Relaxed surfaces of Zr3CuO (Cmcm)

Miller indices refer to the conventional cell with roughly a = 3.4 Å, b = 11.1 Å, c = 8.9 Å. A slab's termination, or an adsorbate's site, needn't be the most stable one. Unless it was free, the lattice is the bulk crystal's, which may come from another functional.

A (130) slab (8 Cu, 8 O and 24 Zr atoms), relaxed in RPBE:
40
Lattice="7.5677 0 0 0 8.9233 0 0 0 23.8095" pbc="T T F"
Cu 2.083 6.692 7.595
Zr 4.81 6.692 7.946
Zr 7.501 4.911 8.019
Zr 7.501 8.474 8.019
O 5.313 0.027 8.055
O 5.313 4.435 8.055
Zr 3.117 0.514 8.506
Cu 0.944 2.231 8.548
Zr 3.117 3.947 8.506
Zr 5.729 2.231 8.699
Cu 7.349 6.692 9.946
Zr 2.56 6.692 10.219
Zr 5.237 4.914 10.435
Zr 5.237 8.471 10.435
O 3.003 0.035 10.69
O 3.003 4.427 10.69
Zr 0.765 0.506 10.845
Zr 0.765 3.956 10.845
Zr 3.512 2.231 11.161
Cu 6.255 2.231 11.339
Cu 4.991 6.692 12.471
Zr 0.166 6.692 12.649
Zr 2.913 4.967 12.964
Zr 2.913 8.418 12.964
O 0.676 4.496 13.12
O 0.676 8.889 13.12
Zr 6.009 0.452 13.374
Zr 6.009 4.01 13.374
Zr 1.118 2.231 13.591
Cu 3.897 2.231 13.864
Zr 5.517 6.692 15.11
Zr 0.561 4.976 15.303
Cu 2.735 6.692 15.262
Zr 0.561 8.409 15.303
Zr 3.745 0.449 15.79
Zr 3.745 4.012 15.79
O 5.933 4.488 15.754
O 5.933 8.897 15.754
Zr 6.436 2.231 15.864
Cu 1.595 2.231 16.214

A (130) slab with CO added as an adsorbate (1 C, 8 Cu, 9 O and 24 Zr atoms), relaxed in RPBE with the first 20 atoms held:
42
Lattice="7.5677 0 0 0 8.9233 0 0 0 23.8095" pbc="T T F"
Cu 2.083 6.692 6.345
Zr 4.81 6.692 6.696
O 5.313 0.027 6.805
O 5.313 4.435 6.805
Zr 7.501 4.911 6.769
Zr 7.501 8.474 6.769
Zr 3.117 0.514 7.256
Cu 0.944 2.231 7.298
Zr 3.117 3.947 7.256
Zr 5.729 2.231 7.449
Cu 7.349 6.692 8.696
Zr 2.56 6.692 8.969
Zr 5.237 4.914 9.185
Zr 5.237 8.471 9.185
O 3.003 0.035 9.44
O 3.003 4.427 9.44
Zr 0.765 0.506 9.595
Zr 0.765 3.956 9.595
Zr 3.512 2.231 9.911
Cu 6.255 2.231 10.089
Cu 4.974 6.694 11.218
Zr 0.184 6.691 11.409
Zr 2.909 4.938 11.703
Zr 2.902 8.434 11.682
O 0.685 4.467 11.895
O 0.679 8.904 11.885
Zr 6.034 0.457 12.132
Zr 6.031 4.005 12.131
Zr 1.151 2.216 12.38
Cu 3.925 2.251 12.581
Zr 5.475 6.698 13.822
Cu 2.69 6.668 13.92
Zr 0.538 4.957 14.08
Zr 0.53 8.41 14.074
O 5.943 4.566 14.447
O 5.923 8.826 14.479
Zr 3.723 0.487 14.643
Zr 3.778 4.029 14.687
Zr 6.257 2.214 14.765
Cu 1.503 2.248 15.046
C 4.174 2.075 15.895
O 4.739 3.103 16.505

A (130) slab with CO added as an adsorbate (1 C, 8 Cu, 9 O and 24 Zr atoms), relaxed in RPBE with the first 20 atoms held:
42
Lattice="7.5677 0 0 0 8.9233 0 0 0 23.8095" pbc="T T F"
Cu 2.083 6.692 6.345
Zr 4.81 6.692 6.696
O 5.313 0.027 6.805
O 5.313 4.435 6.805
Zr 7.501 4.911 6.769
Zr 7.501 8.474 6.769
Zr 3.117 0.514 7.256
Cu 0.944 2.231 7.298
Zr 3.117 3.947 7.256
Zr 5.729 2.231 7.449
Cu 7.349 6.692 8.696
Zr 2.56 6.692 8.969
Zr 5.237 4.914 9.185
Zr 5.237 8.471 9.185
O 3.003 0.035 9.44
O 3.003 4.427 9.44
Zr 0.765 0.506 9.595
Zr 0.765 3.956 9.595
Zr 3.512 2.231 9.911
Cu 6.255 2.231 10.089
Cu 4.971 6.692 11.21
Zr 0.176 6.692 11.395
Zr 2.905 4.951 11.69
Zr 2.904 8.434 11.69
O 0.677 4.48 11.88
O 0.677 8.904 11.88
Zr 6.016 0.451 12.111
Zr 6.016 4.011 12.111
Zr 1.159 2.231 12.357
Cu 3.896 2.231 12.651
Zr 5.445 6.693 13.822
Cu 2.696 6.693 13.996
Zr 0.512 4.977 14.057
Zr 0.511 8.407 14.057
O 5.907 4.57 14.453
O 5.907 8.815 14.453
Zr 3.75 0.495 14.718
Zr 6.25 2.231 14.716
Zr 3.749 3.969 14.717
Cu 1.39 2.229 15.008
C 4.561 2.232 15.93
O 3.235 2.237 16.226

A (130) slab with H added as an adsorbate (8 Cu, 1 H, 8 O and 24 Zr atoms), relaxed in RPBE with the first 20 atoms held:
41
Lattice="7.5677 0 0 0 8.9233 0 0 0 23.8095" pbc="T T F"
Cu 2.083 6.692 6.345
Zr 4.81 6.692 6.696
O 5.313 0.027 6.805
O 5.313 4.435 6.805
Zr 7.501 4.911 6.769
Zr 7.501 8.474 6.769
Zr 3.117 0.514 7.256
Cu 0.944 2.231 7.298
Zr 3.117 3.947 7.256
Zr 5.729 2.231 7.449
Cu 7.349 6.692 8.696
Zr 2.56 6.692 8.969
Zr 5.237 4.914 9.185
Zr 5.237 8.471 9.185
O 3.003 0.035 9.44
O 3.003 4.427 9.44
Zr 0.765 0.506 9.595
Zr 0.765 3.956 9.595
Zr 3.512 2.231 9.911
Cu 6.255 2.231 10.089
Cu 4.994 6.692 11.26
Zr 0.158 6.692 11.401
Zr 2.907 4.966 11.714
Zr 2.907 8.419 11.714
O 0.675 4.496 11.878
O 0.675 8.889 11.878
Zr 6.012 0.456 12.134
Zr 6.012 4.006 12.134
Zr 1.116 2.231 12.318
Cu 3.887 2.231 12.616
Zr 5.566 6.692 13.914
Cu 2.786 6.692 13.995
Zr 0.579 4.982 14.059
Zr 0.579 8.403 14.059
O 5.904 0.022 14.491
Zr 3.728 0.435 14.537
Zr 3.727 4.027 14.537
O 5.904 4.44 14.492
Zr 6.456 2.231 14.621
Cu 1.603 2.231 14.932
H 7.379 6.692 15.047

A (130) slab with H added as an adsorbate (8 Cu, 1 H, 8 O and 24 Zr atoms), relaxed in RPBE with the first 20 atoms held:
41
Lattice="7.5677 0 0 0 8.9233 0 0 0 23.8095" pbc="T T F"
Cu 2.083 6.692 6.345
Zr 4.81 6.692 6.696
O 5.313 0.027 6.805
O 5.313 4.435 6.805
Zr 7.501 4.911 6.769
Zr 7.501 8.474 6.769
Zr 3.117 0.514 7.256
Cu 0.944 2.231 7.298
Zr 3.117 3.947 7.256
Zr 5.729 2.231 7.449
Cu 7.349 6.692 8.696
Zr 2.56 6.692 8.969
Zr 5.237 4.914 9.185
Zr 5.237 8.471 9.185
O 3.003 0.035 9.44
O 3.003 4.427 9.44
Zr 0.765 0.506 9.595
Zr 0.765 3.956 9.595
Zr 3.512 2.231 9.911
Cu 6.255 2.231 10.089
Cu 4.99 6.692 11.224
Zr 0.166 6.692 11.396
Zr 2.905 4.972 11.717
Zr 2.905 8.413 11.717
O 0.675 4.492 11.88
O 0.675 8.893 11.88
Zr 6.017 0.444 12.131
Zr 6.017 4.017 12.131
Zr 1.146 2.231 12.341
Cu 3.923 2.231 12.579
Zr 5.469 6.692 13.872
Cu 2.707 6.693 14.002
Zr 0.553 4.962 14.067
Zr 0.553 8.423 14.067
O 5.927 4.512 14.506
O 5.927 8.873 14.506
Zr 3.737 0.481 14.566
Zr 6.389 2.231 14.636
Zr 3.737 3.982 14.566
Cu 1.54 2.231 14.973
H 4.522 2.231 15.585
